Relaxed point defects in Ga2S2Sb (P-3)

Each is one defect in a periodic cell, named by the atoms that it adds and removes. Nearby atoms may have rearranged, and its site needn't be the most stable one. Unless it was free, the lattice is the bulk crystal's, which may come from another functional.

One interstitial Sb atom (Ga72S72Sb37, charge -1), loosely relaxed in r2SCAN+rVV10:
181
Lattice="10.7136 6.1855 0 0 12.371 0 0 0 34.8295" pbc="T T T"
Ga 1.89 3.058 1.201
Ga 0.133 6.137 1.221
Ga 3.708 6.146 1.239
Ga 7.277 6.12 1.18
Ga 1.92 9.232 1.229
Ga 5.454 9.238 1.184
Ga 9.054 9.235 1.162
Ga 0.131 12.33 1.221
Ga 3.695 12.321 1.206
Ga 7.273 12.325 1.187
Ga 5.491 15.418 1.22
Ga 9.053 15.423 1.215
S 7.255 8.201 2.204
S 0.11 2.03 2.279
S 1.916 5.108 2.304
S 5.503 5.104 2.293
S 0.121 8.202 2.293
S 3.705 8.208 2.319
S 1.916 11.294 2.302
S 5.488 11.299 2.274
S 9.046 11.276 2.264
S 3.679 14.39 2.265
S 7.28 14.372 2.284
S 9.058 17.49 2.293
Sb 5.511 14.519 5.429
Sb 8.652 7.944 5.543
Sb 0.73 12.753 5.578
Sb 3.866 12.096 5.748
Sb 5.964 9.856 5.791
Sb 8.766 16.148 5.882
Sb 5.277 6.04 6.038
Sb 1.986 8.43 6.04
Sb 9.301 12.241 5.959
Sb 1.896 4.078 6.267
Sb 7.74 5.976 7.416
Sb 0.484 10.53 7.433
Sb 7.529 14.057 7.415
Sb 8.307 10.035 7.483
Sb 4.408 3.694 7.579
Sb 4.4 8.278 7.628
Sb 0.811 6.36 7.714
Sb 1.012 1.887 7.965
Sb 3.329 12.638 8.498
S 0.079 4.182 11.227
S 3.636 4.188 11.242
S 7.219 4.176 11.223
S 5.436 7.271 11.243
S 9.012 7.28 11.217
S 0.078 10.368 11.243
S 3.649 10.355 11.232
S 7.207 10.371 11.243
S 5.443 13.472 11.238
S 9.01 13.464 11.224
S 1.852 1.096 11.328
S 1.879 7.288 11.255
Ga 0.047 2.137 12.342
Ga 3.666 2.132 12.331
Ga 1.855 5.22 12.318
Ga 5.438 5.21 12.308
Ga 8.998 5.218 12.3
Ga 0.075 8.307 12.314
Ga 3.662 8.313 12.339
Ga 7.227 8.3 12.305
Ga 1.873 11.374 12.327
Ga 5.423 11.407 12.312
Ga 9.005 11.404 12.299
Ga 7.226 14.49 12.32
Ga 5.435 5.209 14.749
Ga 8.997 5.216 14.743
Ga 7.219 8.302 14.746
Ga 5.424 11.401 14.749
Ga 9.003 11.403 14.743
Ga 0.054 2.128 14.769
Ga 3.659 2.128 14.759
Ga 1.853 5.212 14.756
Ga 0.071 8.303 14.751
Ga 3.653 8.302 14.768
Ga 1.867 11.383 14.759
Ga 7.232 14.495 14.753
S 1.859 1.09 15.818
S 0.067 4.189 15.849
S 3.645 4.19 15.84
S 7.218 4.184 15.841
S 1.857 7.274 15.839
S 5.44 7.268 15.84
S 8.992 7.268 15.849
S 0.066 10.366 15.832
S 7.217 10.367 15.822
S 5.444 13.461 15.838
S 9.007 13.454 15.845
S 3.651 10.364 15.855
S 0.021 2.081 19.08
S 3.585 2.084 19.067
S 1.797 5.183 19.075
S 5.365 5.17 19.079
S 8.939 5.183 19.075
S 0.015 8.269 19.068
S 3.592 8.267 19.081
S 7.157 8.27 19.068
S 1.794 11.356 19.079
S 5.368 11.368 19.075
S 8.935 11.356 19.078
S 7.163 14.453 19.08
Ga 0.014 4.147 20.149
Ga 7.157 4.147 20.15
Ga 3.586 10.332 20.15
Ga 1.81 1.047 20.153
Ga 3.574 4.141 20.153
Ga 1.799 7.246 20.153
Ga 5.381 7.233 20.153
Ga 8.942 7.246 20.153
Ga 0.003 10.327 20.153
Ga 7.145 10.328 20.154
Ga 5.371 13.431 20.153
Ga 8.952 13.418 20.153
Ga 0.01 4.146 22.586
Ga 3.563 4.135 22.595
Ga 7.153 4.146 22.587
Ga 1.797 7.249 22.594
Ga 5.382 7.226 22.594
Ga 8.939 7.249 22.593
Ga 3.582 10.332 22.587
Ga 7.134 10.321 22.595
Ga 1.811 13.411 22.593
Ga 5.368 13.434 22.594
Ga 8.953 13.412 22.593
Ga 10.706 16.506 22.595
S 0.028 2.081 23.664
S 3.581 2.079 23.694
S 1.785 5.189 23.672
S 5.355 5.157 23.667
S 8.928 5.19 23.672
S 0.01 8.265 23.694
S 3.599 8.267 23.665
S 7.153 8.265 23.694
S 1.784 11.342 23.668
S 8.927 11.342 23.667
S 5.356 11.375 23.673
S 7.17 14.452 23.665
Sb 2.384 4.117 27.31
Sb 5.94 6.216 27.296
Sb 2.363 8.246 27.303
Sb 9.506 8.241 27.294
Sb 5.955 10.308 27.317
Sb 2.372 12.398 27.302
Sb 9.516 12.398 27.299
Sb 5.933 14.428 27.306
Sb 9.527 16.486 27.304
Sb 1.167 2.074 28.918
Sb 4.776 4.142 28.904
Sb 1.178 6.179 28.918
Sb 8.319 6.173 28.906
Sb 4.741 8.261 28.923
Sb 1.2 10.325 28.904
Sb 8.351 10.321 28.902
Sb 4.744 12.364 28.92
Sb 8.315 14.443 28.92
S 0.126 4.093 32.482
S 3.687 4.081 32.55
S 1.925 7.182 32.541
S 5.487 7.155 32.529
S 9.067 7.174 32.511
S 0.115 10.265 32.542
S 3.673 10.271 32.482
S 7.236 10.256 32.512
S 9.067 13.348 32.531
S 1.917 13.355 32.523
S 5.484 13.366 32.521
S 7.266 16.433 32.488
Ga 1.889 3.053 33.601
Ga 0.139 6.135 33.613
Ga 3.702 6.144 33.635
Ga 7.284 6.118 33.585
Ga 1.914 9.244 33.619
Ga 5.445 9.235 33.588
Ga 9.054 9.245 33.569
Ga 0.132 12.333 33.616
Ga 3.701 12.319 33.601
Ga 7.266 12.321 33.594
Ga 5.49 15.421 33.614
Ga 9.041 15.419 33.61

One interstitial Sb atom (Ga72S72Sb37, charge -3), loosely relaxed in r2SCAN+rVV10:
181
Lattice="10.7136 6.1855 0 0 12.371 0 0 0 34.8295" pbc="T T T"
Ga 1.806 3.106 1.211
Ga 0.006 6.198 1.213
Ga 3.597 6.186 1.215
Ga 7.146 6.198 1.212
Ga 1.811 9.272 1.215
Ga 5.376 9.291 1.212
Ga 8.954 9.272 1.214
Ga 0.025 12.372 1.216
Ga 3.579 12.382 1.214
Ga 7.167 12.372 1.216
Ga 5.383 15.458 1.215
Ga 8.947 15.477 1.212
S 0.036 2.057 2.296
S 5.372 5.139 2.296
S 1.801 5.179 2.294
S 8.941 5.179 2.293
S 3.607 8.241 2.296
S 0.021 8.258 2.32
S 7.164 8.257 2.32
S 1.801 11.325 2.294
S 8.943 11.324 2.294
S 5.372 11.364 2.296
S 3.593 14.443 2.32
S 7.178 14.427 2.299
Sb 9.567 16.497 5.731
Sb 2.432 4.107 5.755
Sb 5.958 6.24 5.769
Sb 9.526 8.25 5.756
Sb 2.372 8.26 5.759
Sb 5.995 10.304 5.751
Sb 2.39 12.422 5.761
Sb 9.525 12.419 5.752
Sb 5.95 14.448 5.761
Sb 1.204 6.169 7.345
Sb 1.192 2.095 7.383
Sb 4.8 4.163 7.384
Sb 8.355 6.174 7.366
Sb 4.753 8.295 7.386
Sb 1.221 10.349 7.378
Sb 8.37 10.34 7.373
Sb 4.782 12.359 7.362
Sb 8.338 14.477 7.379
S 3.51 4.076 10.837
S 5.303 7.113 10.79
S 1.81 7.176 10.79
S 3.549 10.268 10.827
S 7.088 10.307 10.784
S 10.687 10.279 10.821
S 8.857 13.32 10.781
S 5.339 13.372 10.837
S 7.103 16.446 10.83
S 10.653 16.415 10.844
S 8.888 7.2 10.857
S 1.77 13.336 10.877
Ga 1.745 5.136 11.924
Ga 5.311 5.085 11.929
Ga 3.568 8.206 11.915
Ga 7.033 8.247 11.864
Ga 10.685 8.223 11.919
Ga 1.74 11.254 11.923
Ga 5.324 11.306 11.926
Ga 8.888 11.288 11.91
Ga 10.677 14.289 11.866
Ga 3.57 14.402 11.944
Ga 7.122 14.391 11.926
Ga 8.885 17.485 11.918
Ga 7.083 8.232 14.27
Ga 10.659 8.238 14.338
Ga 1.749 11.244 14.348
Ga 8.892 11.306 14.35
Ga 10.677 14.366 14.273
Ga 8.882 17.475 14.342
Ga 1.741 5.132 14.361
Ga 5.312 5.099 14.368
Ga 3.555 8.201 14.355
Ga 5.324 11.301 14.366
Ga 3.529 14.393 14.369
Ga 7.109 14.392 14.366
S 3.524 4.083 15.449
S 1.749 7.186 15.42
S 5.342 7.177 15.419
S 8.863 7.191 15.398
S 3.541 10.259 15.445
S 7.105 10.262 15.423
S 10.674 10.274 15.443
S 1.705 13.324 15.446
S 5.321 13.365 15.448
S 8.906 13.359 15.423
S 10.664 16.42 15.428
S 7.111 16.455 15.444
Sb 10.702 6.196 17.415
S 3.599 2.104 19.386
S 0.046 2.152 19.422
S 1.808 5.205 19.407
S 5.389 5.197 19.382
S 9 5.236 19.391
S 0.038 8.287 19.386
S 3.609 8.304 19.405
S 7.17 8.301 19.384
S 1.832 11.379 19.397
S 5.366 11.382 19.412
S 8.961 11.374 19.411
S 7.187 14.478 19.378
Ga 1.831 1.076 20.486
Ga 3.602 4.168 20.462
Ga 7.179 4.166 20.462
Ga 1.825 7.262 20.478
Ga 5.386 7.264 20.465
Ga 8.959 7.316 20.486
Ga 0.058 10.325 20.487
Ga 7.151 10.357 20.477
Ga 8.97 13.431 20.466
Ga 5.399 13.459 20.46
Ga 0.037 4.207 20.558
Ga 3.61 10.339 20.557
Ga 3.592 4.165 22.902
Ga 7.148 4.155 22.886
Ga 1.83 7.272 22.918
Ga 5.391 7.252 22.906
Ga 8.97 7.302 22.91
Ga 0.036 10.336 22.907
Ga 7.144 10.352 22.917
Ga 1.836 13.429 22.91
Ga 8.97 13.422 22.903
Ga 5.404 13.471 22.9
Ga 0.04 4.26 22.965
Ga 3.697 10.303 22.965
S 0.065 2.136 23.98
S 3.611 2.11 23.997
S 1.857 5.237 24.044
S 5.377 5.182 23.991
S 8.948 5.22 23.952
S 0.028 8.279 24.005
S 7.165 8.29 24.007
S 1.833 11.349 23.976
S 5.417 11.449 24.047
S 8.91 11.38 24.036
S 7.206 14.479 23.992
S 3.627 8.244 24.052
Sb 9.494 8.205 27.45
Sb 5.96 10.261 27.441
Sb 5.914 14.393 27.444
Sb 9.521 16.463 27.447
Sb 2.372 4.082 27.452
Sb 5.934 6.199 27.465
Sb 2.34 8.214 27.46
Sb 2.357 12.386 27.462
Sb 9.51 12.389 27.482
Sb 1.145 2.06 29.097
Sb 4.762 4.109 29.069
Sb 1.189 6.137 29.073
Sb 8.325 6.135 29.064
Sb 4.716 8.25 29.077
Sb 1.188 10.307 29.072
Sb 8.342 10.295 29.072
Sb 4.754 12.317 29.061
Sb 8.281 14.448 29.076
S 3.538 4.131 32.531
S 7.124 4.116 32.509
S 1.774 7.235 32.534
S 5.345 7.194 32.533
S 8.915 7.235 32.534
S 3.552 10.302 32.508
S 7.109 10.318 32.533
S 10.695 10.301 32.509
S 1.775 13.379 32.536
S 5.345 13.42 32.531
S 8.916 13.38 32.535
S 10.679 16.502 32.533
Ga 1.769 3.081 33.616
Ga 5.333 3.101 33.613
Ga 3.549 6.187 33.612
Ga 7.139 6.177 33.615
Ga 10.691 6.187 33.613
Ga 1.763 9.288 33.614
Ga 5.339 9.267 33.616
Ga 8.905 9.287 33.614
Ga 3.572 12.361 33.617
Ga 7.119 12.373 33.613
Ga 10.712 12.362 33.616
Ga 8.91 15.452 33.617

One interstitial Sb atom (Ga72S72Sb37, charge -2, atomic moments summing to 0.6 μB), loosely relaxed in r2SCAN+rVV10:
181
Lattice="10.7136 6.1855 0 0 12.371 0 0 0 34.8295" pbc="T T T"
Ga 1.797 3.11 1.211
Ga 3.584 6.189 1.213
Ga 7.135 6.199 1.21
Ga 1.797 9.271 1.214
Ga 5.368 9.296 1.212
Ga 8.94 9.271 1.213
Ga 0.012 12.375 1.214
Ga 3.567 12.383 1.214
Ga 7.154 12.376 1.215
Ga 10.708 12.384 1.213
Ga 5.369 15.457 1.214
Ga 8.936 15.481 1.213
S 0.026 2.063 2.289
S 3.578 2.072 2.312
S 5.36 5.142 2.29
S 1.788 5.181 2.29
S 8.927 5.182 2.288
S 3.596 8.247 2.288
S 0.006 8.258 2.312
S 7.15 8.257 2.312
S 1.788 11.327 2.289
S 8.93 11.327 2.288
S 5.359 11.366 2.292
S 7.166 14.433 2.292
Sb 2.433 4.114 5.749
Sb 9.528 12.419 5.748
Sb 9.57 16.499 5.735
Sb 5.957 6.247 5.763
Sb 2.38 8.258 5.762
Sb 9.527 8.257 5.766
Sb 5.995 10.31 5.756
Sb 2.394 12.422 5.754
Sb 5.954 14.451 5.769
Sb 1.205 6.17 7.344
Sb 1.194 2.092 7.373
Sb 4.797 4.163 7.38
Sb 8.354 6.174 7.36
Sb 4.753 8.291 7.381
Sb 1.224 10.346 7.372
Sb 8.365 10.341 7.37
Sb 4.78 12.36 7.36
Sb 8.345 14.472 7.375
S 3.512 4.084 10.812
S 5.306 7.124 10.801
S 1.801 7.17 10.783
S 3.548 10.26 10.816
S 7.082 10.281 10.797
S 10.681 10.277 10.81
S 8.861 13.311 10.783
S 5.352 13.362 10.812
S 7.097 16.442 10.811
S 10.654 16.408 10.835
S 8.893 7.191 10.853
S 1.769 13.328 10.858
Ga 1.745 5.128 11.911
Ga 5.31 5.085 11.915
Ga 3.553 8.201 11.908
Ga 7.05 8.222 11.875
Ga 10.692 8.219 11.9
Ga 1.742 11.251 11.905
Ga 5.32 11.305 11.915
Ga 8.883 11.278 11.907
Ga 10.675 14.29 11.863
Ga 3.573 14.4 11.891
Ga 7.123 14.388 11.912
Ga 8.883 17.47 11.898
Ga 1.746 5.128 14.349
Ga 7.071 8.222 14.287
Ga 10.685 8.234 14.319
Ga 1.757 11.255 14.329
Ga 8.889 11.287 14.348
Ga 10.664 14.34 14.269
Ga 3.578 14.419 14.306
Ga 8.879 17.457 14.317
Ga 5.32 5.102 14.355
Ga 3.544 8.198 14.351
Ga 5.323 11.301 14.356
Ga 7.119 14.386 14.352
S 3.536 4.083 15.432
S 1.745 7.179 15.418
S 5.33 7.169 15.423
S 8.877 7.182 15.368
S 3.539 10.26 15.437
S 7.098 10.255 15.426
S 10.681 10.264 15.435
S 8.898 13.339 15.422
S 1.774 13.355 15.364
S 5.329 13.365 15.431
S 7.114 16.449 15.436
S 10.671 16.407 15.385
Sb 10.707 6.195 17.414
S 3.601 2.111 19.394
S 1.817 5.221 19.408
S 5.385 5.196 19.4
S 0.033 8.296 19.396
S 3.616 8.307 19.404
S 7.176 8.301 19.392
S 1.83 11.382 19.448
S 5.384 11.391 19.406
S 8.968 11.383 19.412
S 7.178 14.478 19.397
S 0.043 2.16 19.456
S 8.937 5.206 19.468
Ga 1.836 1.1 20.512
Ga 7.135 4.141 20.524
Ga 3.596 4.173 20.477
Ga 1.828 7.274 20.481
Ga 5.392 7.262 20.475
Ga 8.954 7.306 20.503
Ga 0.029 10.328 20.509
Ga 3.636 10.344 20.541
Ga 7.168 10.361 20.478
Ga 8.967 13.435 20.48
Ga 5.395 13.458 20.474
Ga 0.05 4.228 20.563
Ga 1.832 1.084 22.931
Ga 3.592 4.17 22.917
Ga 7.142 4.157 22.939
Ga 1.833 7.28 22.922
Ga 5.394 7.255 22.916
Ga 8.97 7.306 22.927
Ga 0.025 10.341 22.927
Ga 7.161 10.356 22.921
Ga 8.969 13.431 22.918
Ga 5.405 13.474 22.915
Ga 0.04 4.266 22.968
Ga 3.665 10.336 22.953
S 0.06 2.149 23.993
S 3.617 2.115 24.017
S 1.853 5.247 24.047
S 5.362 5.196 24.017
S 8.947 5.229 23.972
S 0.034 8.282 24.017
S 3.632 8.277 24.033
S 7.166 8.299 24.017
S 1.823 11.366 23.979
S 5.409 11.436 24.028
S 8.914 11.388 24.045
S 7.203 14.474 24.018
Sb 5.955 10.263 27.443
Sb 5.916 14.391 27.448
Sb 2.366 4.081 27.455
Sb 5.935 6.196 27.467
Sb 2.345 8.217 27.458
Sb 9.49 8.209 27.452
Sb 2.359 12.382 27.475
Sb 9.505 12.388 27.48
Sb 9.521 16.465 27.46
Sb 1.145 2.058 29.092
Sb 4.759 4.103 29.059
Sb 1.184 6.137 29.083
Sb 8.319 6.131 29.071
Sb 4.716 8.243 29.078
Sb 1.185 10.301 29.056
Sb 8.334 10.295 29.069
Sb 4.754 12.312 29.069
Sb 8.279 14.443 29.079
S 3.549 4.124 32.536
S 1.785 7.231 32.54
S 5.356 7.192 32.535
S 8.927 7.231 32.539
S 3.565 10.301 32.516
S 7.119 10.311 32.539
S 10.709 10.3 32.516
S 1.788 13.376 32.54
S 5.356 13.416 32.537
S 8.928 13.376 32.538
S 7.137 16.486 32.515
S 10.689 16.495 32.54
Ga 1.779 3.077 33.615
Ga 5.346 3.1 33.614
Ga 0.008 6.174 33.615
Ga 3.562 6.182 33.613
Ga 7.148 6.175 33.614
Ga 10.703 6.183 33.614
Ga 1.775 9.286 33.615
Ga 5.347 9.262 33.615
Ga 8.918 9.286 33.614
Ga 3.581 12.359 33.617
Ga 7.131 12.369 33.614
Ga 8.917 15.447 33.616

One interstitial S atom (Ga72S73Sb36, charge -2), loosely relaxed in r2SCAN+rVV10:
181
Lattice="10.7136 6.1855 0 0 12.371 0 0 0 34.8295" pbc="T T T"
Ga 0.444 6.407 1.147
Ga 3.986 6.405 1.149
Ga 7.59 6.406 1.132
Ga 2.211 9.489 1.099
Ga 9.354 9.502 1.105
Ga 5.795 15.686 1.101
Ga 2.191 3.309 1.185
Ga 5.756 9.501 1.155
Ga 0.432 12.599 1.198
Ga 4.008 12.591 1.181
Ga 7.56 12.589 1.163
Ga 9.328 15.686 1.159
S 0.38 2.302 2.234
S 5.799 5.379 2.181
S 0.42 8.476 2.198
S 3.976 8.458 2.225
S 7.56 8.477 2.189
S 2.223 11.518 2.201
S 9.365 11.56 2.2
S 4.025 14.683 2.195
S 7.551 14.651 2.234
S 2.216 5.378 2.252
S 5.789 11.55 2.258
S 9.349 17.742 2.251
S 2.282 13.604 4.485
Sb 1.344 11.744 5.918
Sb 4.843 13.626 5.893
Sb 1.219 3.313 5.987
Sb 4.832 5.4 5.982
Sb 8.46 7.455 5.952
Sb 4.855 9.555 6.003
Sb 1.225 7.478 6.058
Sb 8.462 11.681 6.211
Sb 8.472 15.661 6.17
Sb 3.652 3.291 7.538
Sb 7.21 5.455 7.59
Sb 3.654 7.476 7.58
Sb 7.252 9.475 7.593
Sb 3.701 11.637 7.606
Sb 0.051 1.288 7.655
Sb 0.143 5.486 7.797
Sb 0.092 9.414 7.807
Sb 7.132 13.704 7.772
S 1.809 1.113 11.219
S 0.007 4.182 11.241
S 3.581 4.22 11.247
S 7.155 4.182 11.235
S 1.791 7.296 11.208
S 5.379 7.297 11.226
S 8.928 7.297 11.219
S 3.575 10.37 11.236
S 5.358 13.482 11.225
S 8.952 13.48 11.215
S 0.004 10.411 11.259
S 7.148 10.411 11.255
Ga 0.012 2.119 12.304
Ga 3.583 2.147 12.305
Ga 1.784 5.246 12.302
Ga 5.381 5.237 12.306
Ga 8.921 5.247 12.315
Ga 0.013 8.329 12.295
Ga 3.577 8.306 12.302
Ga 7.156 8.337 12.305
Ga 1.803 11.432 12.313
Ga 5.345 11.427 12.311
Ga 8.948 11.433 12.311
Ga 7.163 14.488 12.301
Ga 0.016 2.118 14.744
Ga 3.584 2.144 14.744
Ga 1.79 5.239 14.741
Ga 5.382 5.234 14.744
Ga 8.927 5.242 14.749
Ga 0.02 8.329 14.737
Ga 3.589 8.312 14.743
Ga 7.158 8.332 14.745
Ga 1.812 11.423 14.747
Ga 5.357 11.422 14.747
Ga 8.95 11.418 14.746
Ga 7.16 14.498 14.742
S 1.806 1.108 15.841
S 0.017 4.186 15.825
S 3.585 4.211 15.818
S 7.156 4.188 15.834
S 1.798 7.294 15.833
S 5.378 7.292 15.833
S 8.937 7.298 15.839
S 0.012 10.395 15.814
S 3.586 10.373 15.835
S 7.153 10.395 15.823
S 5.367 13.482 15.832
S 8.95 13.479 15.83
S 0.032 2.105 19.059
S 3.599 2.103 19.051
S 1.814 5.204 19.059
S 5.38 5.193 19.06
S 8.955 5.205 19.059
S 0.027 8.289 19.052
S 3.604 8.291 19.058
S 7.17 8.289 19.051
S 1.809 11.378 19.059
S 5.384 11.39 19.058
S 8.952 11.378 19.059
S 7.175 14.476 19.059
Ga 1.82 1.068 20.133
Ga 0.032 4.167 20.13
Ga 3.595 4.16 20.135
Ga 7.174 4.167 20.131
Ga 1.817 7.266 20.137
Ga 5.391 7.253 20.134
Ga 8.959 7.266 20.137
Ga 0.024 10.346 20.134
Ga 7.166 10.346 20.133
Ga 3.603 10.353 20.129
Ga 8.962 13.438 20.133
Ga 5.389 13.452 20.137
Ga 1.824 1.062 22.566
Ga 0.033 4.167 22.561
Ga 3.589 4.157 22.569
Ga 7.175 4.166 22.562
Ga 5.395 7.248 22.567
Ga 1.818 7.271 22.571
Ga 8.96 7.271 22.571
Ga 0.017 10.342 22.568
Ga 7.16 10.342 22.567
Ga 3.604 10.352 22.561
Ga 8.966 13.433 22.566
Ga 5.389 13.458 22.57
S 0.045 2.107 23.645
S 1.807 5.212 23.649
S 5.376 5.181 23.641
S 8.95 5.212 23.649
S 3.616 8.293 23.646
S 1.805 11.366 23.641
S 5.379 11.397 23.647
S 8.947 11.366 23.64
S 7.187 14.477 23.646
S 3.596 2.102 23.669
S 0.025 8.288 23.668
S 7.167 8.288 23.668
Sb 2.31 8.121 27.219
Sb 9.463 8.115 27.219
Sb 5.884 14.309 27.227
Sb 2.315 4.017 27.284
Sb 5.909 6.114 27.287
Sb 5.879 10.209 27.279
Sb 2.334 12.297 27.29
Sb 9.47 12.305 27.272
Sb 9.448 16.396 27.296
Sb 4.733 4.009 28.848
Sb 1.159 10.186 28.846
Sb 8.305 10.19 28.83
Sb 1.091 1.972 28.888
Sb 1.134 6.093 28.897
Sb 8.284 6.104 28.911
Sb 4.655 8.161 28.881
Sb 4.713 12.278 28.903
Sb 8.23 14.34 28.888
S 0.424 4.337 32.441
S 2.216 7.423 32.397
S 9.374 7.446 32.441
S 3.983 10.535 32.432
S 5.781 13.627 32.448
S 7.579 16.723 32.399
S 3.972 4.339 32.486
S 5.791 7.428 32.474
S 0.405 10.543 32.499
S 7.526 10.541 32.458
S 2.223 13.612 32.498
S 9.361 13.611 32.485
Ga 0.452 6.396 33.537
Ga 3.98 6.41 33.542
Ga 7.596 6.398 33.526
Ga 2.213 9.47 33.511
Ga 5.75 9.501 33.548
Ga 9.333 9.511 33.516
Ga 5.806 15.698 33.513
Ga 2.19 3.308 33.581
Ga 0.425 12.605 33.591
Ga 4.013 12.581 33.572
Ga 7.553 12.592 33.556
Ga 9.326 15.688 33.552

Ga in place of one S atom (Ga73S71Sb36, charge +1), loosely relaxed in r2SCAN+rVV10:
180
Lattice="10.7136 6.1855 0 0 12.371 0 0 0 34.8295" pbc="T T T"
Ga 1.488 3.078 0.873
Ga 10.411 12.397 0.866
Ga 3.303 6.2 1.046
Ga 5.083 3.134 1.085
Ga 10.45 6.18 1.121
Ga 1.536 9.322 1.087
Ga 5.133 9.316 1.111
Ga 8.728 9.32 1.146
Ga 3.295 12.379 1.125
Ga 6.865 12.392 1.104
Ga 8.668 15.502 1.11
Ga 6.878 6.208 1.152
S 1.464 5.149 1.973
S 3.263 2.113 2.095
S 3.33 8.26 2.127
S 8.693 11.402 2.138
S 10.467 14.416 2.094
S 5.061 5.182 2.188
S 8.66 5.177 2.224
S 6.921 8.289 2.196
S 10.51 8.256 2.155
S 1.518 11.345 2.222
S 5.09 11.37 2.208
S 6.872 14.466 2.157
Sb 2.482 4.189 5.762
Sb 6.041 6.259 5.8
Sb 2.447 8.318 5.824
Sb 9.598 8.305 5.819
Sb 6.05 10.372 5.823
Sb 2.485 12.43 5.801
Sb 9.597 12.433 5.795
Sb 6.017 14.491 5.843
Sb 9.632 16.532 5.796
Sb 1.29 2.135 7.384
Sb 4.835 4.209 7.411
Sb 1.27 6.218 7.391
Sb 8.425 6.22 7.405
Sb 4.843 8.316 7.412
Sb 1.282 10.393 7.441
Sb 8.434 10.377 7.422
Sb 4.843 12.413 7.438
Sb 8.422 14.493 7.416
S 7.113 4.145 11.146
S 3.543 10.331 11.145
S 10.686 10.331 11.145
S 1.761 1.04 11.161
S 3.531 4.141 11.16
S 1.762 7.246 11.163
S 5.332 7.226 11.163
S 8.905 7.246 11.163
S 7.103 10.327 11.156
S 5.334 13.433 11.168
S 8.903 13.411 11.165
S 10.673 16.512 11.159
Ga 3.541 2.08 12.246
Ga 1.752 5.178 12.24
Ga 5.326 5.164 12.239
Ga 8.893 5.178 12.239
Ga 3.55 8.274 12.24
Ga 7.114 8.267 12.244
Ga 10.693 8.274 12.239
Ga 1.755 11.349 12.238
Ga 8.898 11.348 12.239
Ga 5.323 11.363 12.239
Ga 7.122 14.46 12.243
Ga 10.685 14.451 12.244
Ga 3.542 2.08 14.686
Ga 1.754 5.176 14.683
Ga 5.327 5.167 14.683
Ga 8.895 5.176 14.682
Ga 3.547 8.27 14.683
Ga 7.114 8.267 14.684
Ga 10.69 8.27 14.682
Ga 1.756 11.354 14.682
Ga 5.325 11.361 14.682
Ga 8.898 11.353 14.682
Ga 7.119 14.456 14.685
Ga 10.685 14.451 14.684
S 1.757 1.045 15.765
S 3.539 4.143 15.766
S 7.113 4.144 15.771
S 1.76 7.239 15.764
S 5.329 7.231 15.764
S 8.902 7.239 15.763
S 3.543 10.329 15.769
S 7.11 10.329 15.766
S 10.685 10.329 15.769
S 5.331 13.423 15.764
S 8.901 13.416 15.764
S 10.68 16.514 15.764
S 3.544 2.047 19.195
S 1.756 5.143 19.201
S 5.319 5.139 19.197
S 8.899 5.141 19.193
S 3.548 8.233 19.212
S 7.108 8.232 19.2
S 10.689 8.231 19.204
S 1.754 11.317 19.199
S 5.325 11.323 19.201
S 8.891 11.316 19.192
S 7.113 14.414 19.206
S 10.687 14.416 19.193
Ga 3.538 4.105 20.281
Ga 7.11 4.114 20.267
Ga 1.757 7.204 20.279
Ga 5.332 7.195 20.286
Ga 8.896 7.202 20.271
Ga 3.542 10.297 20.284
Ga 7.108 10.292 20.283
Ga 10.681 10.298 20.272
Ga 1.764 13.381 20.271
Ga 5.325 13.384 20.278
Ga 8.906 13.378 20.267
Ga 10.679 16.475 20.275
Ga 3.539 4.104 22.724
Ga 7.109 4.118 22.704
Ga 1.757 7.203 22.718
Ga 5.336 7.193 22.728
Ga 8.894 7.204 22.71
Ga 3.543 10.299 22.725
Ga 7.109 10.291 22.727
Ga 10.681 10.301 22.711
Ga 1.766 13.38 22.71
Ga 5.326 13.384 22.719
Ga 8.911 13.374 22.705
Ga 10.677 16.475 22.716
S 1.751 5.143 23.806
S 5.323 5.129 23.815
S 8.892 5.145 23.8
S 3.549 8.233 23.801
S 7.116 8.231 23.819
S 10.692 8.231 23.777
S 1.747 11.319 23.806
S 5.327 11.328 23.823
S 8.894 11.32 23.811
S 3.543 14.412 23.816
S 7.125 14.42 23.768
S 10.684 14.413 23.808
Sb 10.252 16.39 27.265
Sb 3.091 4.034 27.368
Sb 6.681 6.11 27.429
Sb 3.13 12.201 27.357
Sb 6.634 14.333 27.447
Sb 10.25 8.138 27.51
Sb 6.737 10.229 27.528
Sb 10.251 12.262 27.513
Sb 3.088 8.073 27.607
Sb 1.994 1.94 28.981
Sb 5.438 4.055 29.028
Sb 9.095 5.986 29.032
Sb 1.83 10.235 29.01
Sb 9.061 14.419 29.004
Sb 5.537 8.166 29.093
Sb 5.448 12.261 29.077
Sb 1.879 5.929 29.161
Sb 9.161 10.201 29.156
Ga 10.643 10.55 31.523
S 3.232 4.126 32.382
S 6.851 4.218 32.444
S 1.529 7.327 32.427
S 3.423 10.307 32.419
S 1.544 13.206 32.368
S 8.502 13.564 32.388
S 10.442 16.482 32.407
S 5.108 7.232 32.46
S 8.689 7.267 32.499
S 7.032 10.328 32.465
S 5.06 13.448 32.464
Ga 1.239 2.975 33.21
Ga 10.302 12.346 33.198
Ga 5.04 3.161 33.496
Ga 10.456 6.138 33.513
Ga 3.268 6.188 33.459
Ga 1.568 9.349 33.5
Ga 5.194 9.296 33.514
Ga 8.95 9.361 33.529
Ga 3.326 12.341 33.531
Ga 6.86 12.408 33.512
Ga 8.629 15.543 33.521
Ga 6.879 6.234 33.558
